Relaxed structures: amorphous B55C35N10 at 3.082 g/cm³

A learned potential made each cell by melting and quenching, and DFT then relaxed it at 0 K.

A cell of the glass, at a fixed density (B54C34N10), relaxed in r2SCAN+rVV10:
98
Lattice="8.4809 0 0 0 8.4809 0 0 0 8.4809" pbc="T T T"
C 3.368 5.872 0.141
B 4.447 0.595 0.259
C 8.2 5.972 0.297
B 0.371 7.236 0.634
C 3.189 7.115 0.736
B 3.447 4.527 0.862
C 7.812 1.378 1.119
N 5.943 5.445 1.078
C 5.856 8.084 1.074
B 7.098 2.702 1.212
C 5.588 2.903 1.21
N 8.014 3.878 1.339
N 1.953 1.116 1.461
C 4.481 1.869 1.463
B 5.08 4.317 1.501
B 7.405 5.313 1.525
B 5.587 6.735 1.686
B 0.626 1.556 1.859
B 6.917 0.45 2.042
B 5.138 0.592 2.034
B 2.984 2.108 2.076
N 0.555 7.547 2.058
B 2.449 3.911 2.181
C 2.84 7.166 2.164
B 0.65 3.626 2.315
C 3.836 4.69 2.405
B 1.809 8.417 2.402
B 1.438 6.503 2.777
B 7.813 7.559 2.908
C 1.263 4.914 3.011
B 3.692 6.111 3.122
C 5.098 6.856 3.112
C 0.717 2.276 3.157
C 7.375 5.881 3.162
B 3.361 8.211 3.341
B 5.825 1.225 3.412
B 4.799 3.957 3.39
C 4.84 8.322 3.434
B 2.201 2.49 3.511
B 8.178 4.594 3.571
B 7.347 0.672 3.778
C 5.202 2.58 3.829
B 6.023 6.024 3.99
C 2.14 0.052 4.134
C 8.157 1.987 4.238
C 1.317 7.236 4.226
B 1.974 4.691 4.421
C 7.58 3.388 4.474
N 5.337 4.81 4.532
C 8.391 7.61 4.497
N 3.112 5.683 4.576
B 5.651 0.255 4.841
B 7.533 6.335 4.783
B 6.057 3.517 4.893
B 1.79 1.354 5.031
B 2.21 3.176 5.038
B 4.437 2.283 5.068
B 1.897 6.272 5.266
B 4.277 5.461 5.479
B 6.044 7.181 5.533
C 0.329 1.364 5.606
B 3.175 0.515 5.657
C 8.358 8.387 5.731
C 4.702 1.013 5.779
N 3.477 3.099 5.82
B 8.07 3.886 5.835
B 1.092 4.641 5.965
C 7.921 5.45 6.015
C 6.952 8.34 6.101
C 4.589 6.848 6.195
B 2.564 2.042 6.335
N 5.743 3.511 6.431
N 1.972 6.866 6.648
B 3.265 7.773 6.716
B 4.28 3.984 6.752
B 0.832 7.765 6.827
B 6.838 4.407 6.938
C 0.295 1.963 7.105
C 6.741 0.634 7.331
B 5.207 1.169 7.252
C 7.854 3.198 7.333
B 4.402 5.664 7.309
B 5.744 6.97 7.275
B 6.344 2.519 7.377
B 7.396 5.982 7.444
C 1.47 4.532 7.511
C 1.708 2.015 7.603
B 2.18 5.815 7.648
B 2.28 3.343 7.972
B 5.92 5.475 8.043
B 8.074 0.946 8.103
C 5.802 8.281 8.102
C 3.764 3.497 8.159
N 0.67 8.291 8.154
C 3.242 8.244 8.286
B 4.718 2.348 8.404
B 0.136 4.367 8.351
B 1.986 0.711 8.479

A cell of the glass, at a fixed density (B54C34N10), relaxed in r2SCAN+rVV10:
98
Lattice="8.4809 0 0 0 8.4809 0 0 0 8.4809" pbc="T T T"
C 1.732 5.185 0.042
N 0.144 7.675 0.093
C 4.324 0.362 0.168
B 2.767 0.633 0.411
B 5.369 1.498 0.541
B 8.333 1.937 0.509
B 7.05 7.848 0.561
C 0.764 3.119 0.745
B 3.801 3.557 0.8
N 2.571 7.357 0.944
B 6.799 4.18 1.122
B 4.79 6.16 1.124
C 7.906 5.438 1.176
B 2.46 4.559 1.308
B 3.929 7.876 1.34
C 6.45 0.658 1.409
C 2.102 3.016 1.401
N 4.708 2.506 1.492
B 0.219 7.862 1.52
C 7.207 6.696 1.6
C 2.501 1.626 1.731
C 7.631 1.529 1.78
B 8.448 4.03 1.798
C 3.88 5.039 1.808
B 5.463 4.83 1.966
C 5.898 6.426 2.174
B 1.771 6.975 2.154
C 0.169 0.61 2.449
B 3.907 1.634 2.434
C 7.338 2.914 2.42
B 0.084 6.403 2.357
B 5.758 3.106 2.469
B 5.695 0.139 2.688
C 4.112 0.029 2.813
C 1.557 1.139 2.781
B 1.649 3.861 2.85
B 2.783 5.251 3.016
C 5.844 5.639 3.319
B 2.424 8.343 3.276
B 8.385 3.513 3.529
B 1.46 2.386 3.782
C 5.122 2.548 3.843
B 2.108 6.645 3.8
C 8.215 6.731 3.803
B 8.07 8.348 3.793
B 4.508 5.167 3.869
N 6.471 0.242 3.965
B 7.063 5.756 4.257
B 6.304 1.675 4.382
B 2.637 3.676 4.398
B 3.814 7.815 4.361
C 3.491 6.219 4.489
B 3.756 2.412 4.617
C 4.652 3.795 4.585
N 7.883 4.436 4.633
N 0.902 6.365 4.602
B 2.043 0.012 4.867
C 0.505 0.319 5.03
B 0.372 1.894 5.09
B 5.74 7.972 5.078
B 0.603 5.072 5.32
C 7.252 2.137 5.445
C 6.227 6.48 5.393
C 1.972 4.369 5.639
B 7.033 3.667 5.654
C 5.475 3.967 5.834
B 4.402 0.3 5.969
N 3.915 1.77 6.009
B 2.996 5.684 5.97
B 0.769 6.668 6.114
N 0.017 7.995 6.199
B 1.459 2.96 6.325
B 7.065 7.597 6.254
B 5.455 5.437 6.372
B 2.583 8.173 6.434
C 5.926 0.155 6.621
B 8.298 2.55 6.63
B 2.557 1.837 6.694
N 2.174 6.791 6.696
B 6.704 1.467 6.916
B 4.776 3.003 6.877
C 6.756 6.204 6.855
B 8.143 5.499 6.984
C 4.042 5.362 7.146
C 7.718 3.943 7.213
B 2.323 4.041 7.231
B 0.513 0.211 7.514
C 2.067 0.663 7.508
C 4.663 8.068 7.458
N 8.112 1.427 7.632
C 3.783 3.914 7.723
B 6.183 7.363 7.781
C 5.939 2.41 7.865
B 0.786 3.867 7.914
B 4.662 6.456 7.973
C 6.735 3.536 8.209
B 2.389 6.475 8.16
B 0.271 6.021 8.438

A cell of the glass, at a fixed density (B56C36N10), relaxed in r2SCAN+rVV10:
102
Lattice="8.5934 0 0 0 8.5934 0 0 0 8.5934" pbc="T T T"
C 7.738 2.097 0.139
N 4.822 6.925 0.167
B 7.38 8.158 0.209
B 3.733 5.965 0.28
C 2.838 0.163 0.365
C 5.077 3.882 0.597
B 4.509 1.632 0.796
C 2.942 1.727 0.793
B 6.23 6.866 0.802
B 6.441 4.328 0.908
C 3.87 4.586 0.981
B 0.004 5.692 1.053
C 0.047 2.04 1.247
N 0.885 4.433 1.281
B 8.503 8.262 1.333
B 7.177 2.912 1.398
C 6.944 5.608 1.492
N 0.511 0.921 1.764
C 0.525 6.909 1.822
B 2.688 8.188 1.837
B 6.73 8.176 1.817
B 5.085 0.263 1.852
B 0.165 3.343 2.005
C 2.599 2.367 2.118
B 1.944 3.78 2.183
B 1.811 1.072 2.319
C 4.998 1.791 2.26
C 1.865 7.014 2.345
C 6.342 2.28 2.487
B 3.991 4.896 2.527
B 6.536 6.691 2.598
N 4.013 8.152 2.573
B 8.015 5.927 2.657
B 7.999 7.565 2.828
B 6.211 0.839 2.898
C 3.796 2.166 3.061
B 2.743 6.028 3.061
B 4.297 6.897 3.248
B 3.226 0.699 3.35
C 8.453 3.631 3.436
C 5.227 4.416 3.367
C 2.524 4.494 3.357
B 6.131 3.245 3.622
C 8.501 5.018 3.781
B 3.99 3.517 3.872
C 5.643 6.652 3.885
C 1.762 6.987 3.97
B 1.363 5.497 4.234
B 0.326 7.675 4.222
C 6.407 0.567 4.417
B 7.737 2.69 4.391
C 5.606 5.324 4.396
C 7.741 1.211 4.638
C 0.427 0.548 4.698
B 6.415 7.589 4.786
C 2.905 0.528 4.891
C 1.644 1.263 4.851
B 2.378 4.018 4.99
B 2.832 7.562 4.962
B 7.818 5.392 5.157
C 7.838 6.935 5.24
B 5.357 1.626 5.269
C 1.674 2.621 5.267
C 6.29 3.015 5.287
N 3.808 3.902 5.322
B 6.231 4.581 5.617
C 3.874 1.347 5.688
B 0.345 3.148 5.703
N 1.596 5.149 5.704
B 4.48 5.16 5.746
C 3.791 6.607 5.755
B 6.009 0.112 5.931
B 7.569 2.265 5.94
B 0.229 8.054 5.98
B 3.295 2.733 6.095
C 0.244 4.582 6.159
B 4.955 7.454 6.365
B 2.369 6.256 6.507
B 7.238 7.567 6.494
B 7.511 0.633 6.613
B 4.634 0.506 6.761
C 1.411 7.637 6.837
N 5.539 5.048 6.885
B 8.514 1.824 7.345
B 5.727 6.441 7.434
N 3.413 3.095 7.516
N 1.289 1.492 7.58
C 0.014 4.539 7.617
B 1.849 0.183 7.771
B 5.888 3.994 7.854
B 1.159 6.576 7.868
C 7.259 6.831 7.868
B 5.479 1.208 8.036
B 4.779 2.728 8.122
C 2.432 5.733 8.064
N 8.427 5.944 8.128
C 7.013 0.928 8.185
B 7.429 3.596 8.18
B 2.181 2.495 8.253
B 2.909 4.201 8.363
B 4.337 8.41 8.437
B 1.248 4.134 8.487

A cell of the glass, at a fixed density (B54C34N10), relaxed in r2SCAN+rVV10:
98
Lattice="8.4809 0 0 0 8.4809 0 0 0 8.4809" pbc="T T T"
B 4.472 3.061 0.037
B 6.602 6.257 0.029
B 0.911 4.787 0.22
B 8.22 7.847 0.225
C 5.793 3.746 0.529
B 2.155 2.381 0.582
C 2.716 0.711 0.72
B 8.381 1.914 0.674
C 3.358 3.277 1.102
C 7.658 6.606 1.112
C 8.278 0.524 1.243
B 5.399 1.058 1.226
B 2.034 4.082 1.173
B 5.601 5.15 1.226
C 1.827 6.733 1.236
B 8.14 5.025 1.271
B 4.098 5.874 1.336
B 5.629 7.926 1.287
C 0.938 2.729 1.578
B 6.824 4.047 1.698
C 2.233 8.154 1.659
B 3.349 1.939 1.916
B 0.484 6.38 1.974
B 6.965 0.341 2.105
B 3.66 4.408 2.079
C 6.743 7.22 2.171
B 2.453 5.678 2.264
B 5.434 6.452 2.336
B 0.856 0.139 2.404
C 4.828 1.697 2.38
B 0.867 4.381 2.385
B 1.279 1.844 2.95
C 3.1 8.076 2.897
B 5.229 2.923 3.028
C 6.694 3.339 3.079
C 0.353 7.3 3.222
B 4.037 0.728 3.314
C 2.752 1.862 3.44
N 7.076 0.879 3.522
B 7.625 2.228 3.499
C 4.101 3.998 3.511
B 3.441 6.757 3.492
B 7.404 7.661 3.585
N 4.866 6.335 3.733
B 2.049 0.48 3.823
C 0.9 4.04 3.908
N 0.489 2.591 4.03
C 2.317 6.038 4.128
B 6.946 4.385 4.165
B 5.035 4.942 4.206
B 3.424 2.869 4.301
C 1.079 6.925 4.439
N 4.73 0.269 4.618
B 2.359 4.51 4.578
C 8.283 4.837 4.611
B 6.299 0.565 4.78
B 5.18 7.273 4.886
N 6.685 7.546 4.954
C 1.37 8.323 5.074
C 0.214 6.066 5.308
C 5.872 4.181 5.358
B 0.558 2.497 5.529
C 3.987 2.274 5.646
B 5.443 2.717 5.583
C 4.095 0.862 5.677
B 7.557 3.823 5.736
N 6.413 1.641 5.831
B 3.031 5.988 5.967
B 0.436 0.539 6.147
C 4.48 6.608 6.11
B 7.51 6.863 6.081
C 2.823 4.411 6.158
B 7.783 2.03 6.38
B 5.427 5.319 6.39
B 0.945 5.804 6.542
B 1.992 8.173 6.497
B 1.5 3.458 6.613
B 3.55 0.124 6.814
B 3.433 3.072 6.89
N 1.965 6.709 6.944
C 7.663 4.474 7.105
C 6.866 5.714 7.063
C 8.009 8.039 7.108
N 0.618 4.608 7.302
B 6.216 1.351 7.449
B 4.027 4.679 7.354
B 2.192 0.946 7.638
N 2.177 2.45 7.551
B 4.452 7.246 7.612
C 6.686 8.404 7.554
C 7.546 2.166 7.917
B 5.759 4.898 7.98
C 3.826 0.597 8.188
C 4.938 1.557 8.296
B 7.156 3.573 8.265
B 2.353 6.394 8.338
C 5.84 7.518 8.271
N 3.739 6.027 8.371

A cell of the glass, at a fixed density (B56C36N10), relaxed in r2SCAN+rVV10:
102
Lattice="8.5934 0 0 0 8.5934 0 0 0 8.5934" pbc="T T T"
C 2.605 5.797 0.057
B 7.232 6.816 0.105
B 4.541 2.545 0.216
B 4.181 6.403 0.183
B 2.733 0.415 0.475
C 2.744 4.325 0.493
B 1.198 6.243 0.535
C 6.601 5.434 0.617
B 1.272 3.693 0.71
B 4.416 0.971 0.811
B 1.091 1.266 0.804
B 2.658 7.266 0.789
B 5.114 5.058 0.906
B 5.089 7.837 0.874
B 0.047 7.314 0.953
B 7.747 4.455 1.053
B 7.313 2.09 1.168
B 6.145 0.246 1.287
C 0.196 0.104 1.632
C 1.132 2.546 1.737
B 3.591 3.901 1.724
C 0.354 5.577 1.74
B 7.473 6.237 1.715
C 3.249 0.903 1.907
B 4.117 2.228 1.909
B 4.56 6.445 1.897
C 7.374 0.813 1.988
N 7.163 3.324 1.973
C 3.121 6.99 2.246
B 2.362 2.08 2.474
B 5.73 7.598 2.526
B 5.798 3.472 2.572
B 4.829 4.868 2.597
C 0.846 8.279 2.942
C 0.927 5.271 2.957
C 7.081 6.87 3.082
B 3.527 8.552 3.127
B 0.732 2.351 3.22
C 4.897 2.367 3.213
C 3.35 4.446 3.189
B 2.381 5.73 3.191
B 2.159 7.515 3.301
C 7.043 1.256 3.406
B 7.542 2.744 3.487
C 5.005 8.419 3.634
B 5.955 4.705 3.832
C 5.616 1.21 3.868
B 8.219 7.693 3.894
C 6.81 5.864 4.013
B 0.594 0.693 4.103
B 3.734 3.118 4.065
C 0.446 4.689 4.218
B 2.085 2.18 4.295
N 7.744 0.483 4.394
B 4.364 4.926 4.403
N 6.733 3.573 4.515
C 2.467 6.544 4.595
B 0.605 3.167 4.696
B 3.074 0.711 4.774
B 5.009 7.451 4.825
B 7.577 4.743 4.909
C 3.935 6.31 5.078
B 1.141 5.676 5.196
C 1.596 0.73 5.251
C 0.107 6.946 5.302
C 5.719 1.424 5.431
C 4.361 3.584 5.449
B 1.615 7.574 5.416
B 7.19 6.425 5.568
B 6.94 0.365 5.659
B 5.867 2.999 5.66
B 3.269 2.415 5.763
N 6.194 7.583 5.776
C 4.315 1.072 5.874
N 0.259 2.721 6.178
B 0.749 1.269 6.518
C 7.291 5.099 6.523
C 3.85 5.84 6.52
N 1.375 5.051 6.552
B 3.964 4.33 6.696
N 8.152 0.322 6.776
B 1.303 3.576 6.846
B 0.306 7.571 6.839
C 4.139 0.121 6.862
N 1.89 7.485 6.865
C 6.472 3.738 6.971
B 2.41 6.026 7.121
B 5.391 7.736 7.109
C 2.501 2.636 7.217
B 0.056 5.22 7.421
N 4.899 6.343 7.427
B 2.712 8.527 7.447
B 7.779 3.032 7.523
B 6.093 5.338 7.636
B 7.286 0.597 7.897
C 1.86 1.333 7.901
C 3.471 3.5 7.991
B 5.243 3.808 8.133
C 0.017 6.684 8.053
N 7.428 1.889 8.383
C 0.08 4.002 8.392
C 6.353 8.05 8.412
